Relaxed structures: BeCN2

Biaxial strain was applied to BeCN2 in the (001) plane. Positive strain is tensile. Indices refer to the conventional cell of the ordered crystal (I-42d). The atoms and the rest of the lattice relaxed, so that the only stress is the imposed one.

BeCN2 (I-42d), relaxed in HSE06 (VASP):
{"group": "I-42d", "cell": {"a": 7.758, "c": 5.03}, "sites": [["Be", "8d", 0.0513, 0.75, 0.125], ["C", "8d", 0.0644, 0.25, 0.625], ["N", "16e", 0.0721, 0.1964, 0.8523]]}

BeCN2 (I-42d), relaxed in PBEsol (VASP):
{"group": "I-42d", "cell": {"a": 7.674, "c": 5.079}, "sites": [["Be", "8d", 0.0527, 0.75, 0.125], ["C", "8d", 0.0613, 0.25, 0.625], ["N", "16e", 0.0703, 0.1986, 0.8534]]}

BeCN2 (I-42d), relaxed in mBEEF (VASP):
{"group": "I-42d", "cell": {"a": 7.794, "c": 5.031}, "sites": [["Be", "8d", 0.0513, 0.75, 0.125], ["C", "8d", 0.0646, 0.25, 0.625], ["N", "16e", 0.0724, 0.1963, 0.8523]]}

BeCN2 (I-42d), -0.75% biaxial strain in the (001) plane, relaxed in HSE06 (VASP):
{"group": "I-42d", "cell": {"a": 7.7, "c": 5.049}, "sites": [["Be", "8d", 0.0522, 0.75, 0.125], ["C", "8d", 0.0629, 0.25, 0.625], ["N", "16e", 0.071, 0.1976, 0.8522]]}

BeCN2 (I-42d), -0.75% biaxial strain in the (001) plane, relaxed in PBEsol (VASP):
{"group": "I-42d", "cell": {"a": 7.616, "c": 5.098}, "sites": [["Be", "8d", 0.0536, 0.75, 0.125], ["C", "8d", 0.0596, 0.25, 0.625], ["N", "16e", 0.0692, 0.1999, 0.8533]]}

BeCN2 (I-42d), -0.75% biaxial strain in the (001) plane, relaxed in r2SCAN (VASP):
{"group": "I-42d", "cell": {"a": 7.663, "c": 5.082}, "sites": [["Be", "8d", 0.0532, 0.75, 0.125], ["C", "8d", 0.0604, 0.25, 0.625], ["N", "16e", 0.0694, 0.1993, 0.8525]]}

BeCN2 (I-42d), -0.75% biaxial strain in the (001) plane, relaxed in mBEEF (VASP):
{"group": "I-42d", "cell": {"a": 7.735, "c": 5.05}, "sites": [["Be", "8d", 0.0522, 0.75, 0.125], ["C", "8d", 0.0631, 0.25, 0.625], ["N", "16e", 0.0713, 0.1975, 0.8522]]}

BeCN2 (I-42d), +0.75% biaxial strain in the (001) plane, relaxed in HSE06 (VASP):
{"group": "I-42d", "cell": {"a": 7.816, "c": 5.01}, "sites": [["Be", "8d", 0.0504, 0.75, 0.125], ["C", "8d", 0.0659, 0.25, 0.625], ["N", "16e", 0.0732, 0.1951, 0.8523]]}

BeCN2 (I-42d), +0.75% biaxial strain in the (001) plane, relaxed in PBEsol (VASP):
{"group": "I-42d", "cell": {"a": 7.732, "c": 5.06}, "sites": [["Be", "8d", 0.0517, 0.75, 0.125], ["C", "8d", 0.0629, 0.25, 0.625], ["N", "16e", 0.0715, 0.1973, 0.8535]]}

BeCN2 (I-42d), +0.75% biaxial strain in the (001) plane, relaxed in r2SCAN (VASP):
{"group": "I-42d", "cell": {"a": 7.779, "c": 5.044}, "sites": [["Be", "8d", 0.0514, 0.75, 0.125], ["C", "8d", 0.0635, 0.25, 0.625], ["N", "16e", 0.0716, 0.1968, 0.8526]]}

BeCN2 (I-42d), +0.75% biaxial strain in the (001) plane, relaxed in mBEEF (VASP):
{"group": "I-42d", "cell": {"a": 7.852, "c": 5.011}, "sites": [["Be", "8d", 0.0503, 0.75, 0.125], ["C", "8d", 0.0661, 0.25, 0.625], ["N", "16e", 0.0735, 0.195, 0.8523]]}

BeCN2 (I-42d), +1.5% biaxial strain in the (001) plane, relaxed in HSE06 (VASP):
{"group": "I-42d", "cell": {"a": 7.874, "c": 4.99}, "sites": [["Be", "8d", 0.0495, 0.75, 0.125], ["C", "8d", 0.0674, 0.25, 0.625], ["N", "16e", 0.0743, 0.1939, 0.8523]]}

BeCN2 (I-42d), +1.5% biaxial strain in the (001) plane, relaxed in PBEsol (VASP):
{"group": "I-42d", "cell": {"a": 7.789, "c": 5.04}, "sites": [["Be", "8d", 0.0508, 0.75, 0.125], ["C", "8d", 0.0645, 0.25, 0.625], ["N", "16e", 0.0726, 0.196, 0.8535]]}

BeCN2 (I-42d), +1.5% biaxial strain in the (001) plane, relaxed in r2SCAN (VASP):
{"group": "I-42d", "cell": {"a": 7.837, "c": 5.025}, "sites": [["Be", "8d", 0.0504, 0.75, 0.125], ["C", "8d", 0.0651, 0.25, 0.625], ["N", "16e", 0.0727, 0.1955, 0.8526]]}

BeCN2 (I-42d), +1.5% biaxial strain in the (001) plane, relaxed in mBEEF (VASP):
{"group": "I-42d", "cell": {"a": 7.91, "c": 4.991}, "sites": [["Be", "8d", 0.0494, 0.75, 0.125], ["C", "8d", 0.0677, 0.25, 0.625], ["N", "16e", 0.0746, 0.1938, 0.8523]]}

BeCN2 (I-42d), +1.5% biaxial strain in the (001) plane, other dimensions held, relaxed in HSE06 (VASP):
{"group": "I-42d", "cell": {"a": 7.874, "c": 5.03}, "sites": [["Be", "8d", 0.0498, 0.75, 0.125], ["C", "8d", 0.0668, 0.25, 0.625], ["N", "16e", 0.0737, 0.1948, 0.8514]]}

BeCN2 (I-42d), +1.5% biaxial strain in the (001) plane, other dimensions held, relaxed in PBEsol (VASP):
{"group": "I-42d", "cell": {"a": 7.789, "c": 5.079}, "sites": [["Be", "8d", 0.051, 0.75, 0.125], ["C", "8d", 0.0639, 0.25, 0.625], ["N", "16e", 0.0721, 0.1968, 0.8526]]}

BeCN2 (I-42d), +1.5% biaxial strain in the (001) plane, other dimensions held, relaxed in r2SCAN (VASP):
{"group": "I-42d", "cell": {"a": 7.837, "c": 5.063}, "sites": [["Be", "8d", 0.0507, 0.75, 0.125], ["C", "8d", 0.0645, 0.25, 0.625], ["N", "16e", 0.0722, 0.1963, 0.8517]]}

BeCN2 (I-42d), +1.5% biaxial strain in the (001) plane, other dimensions held, relaxed in mBEEF (VASP):
{"group": "I-42d", "cell": {"a": 7.91, "c": 5.031}, "sites": [["Be", "8d", 0.0498, 0.75, 0.125], ["C", "8d", 0.067, 0.25, 0.625], ["N", "16e", 0.074, 0.1947, 0.8514]]}
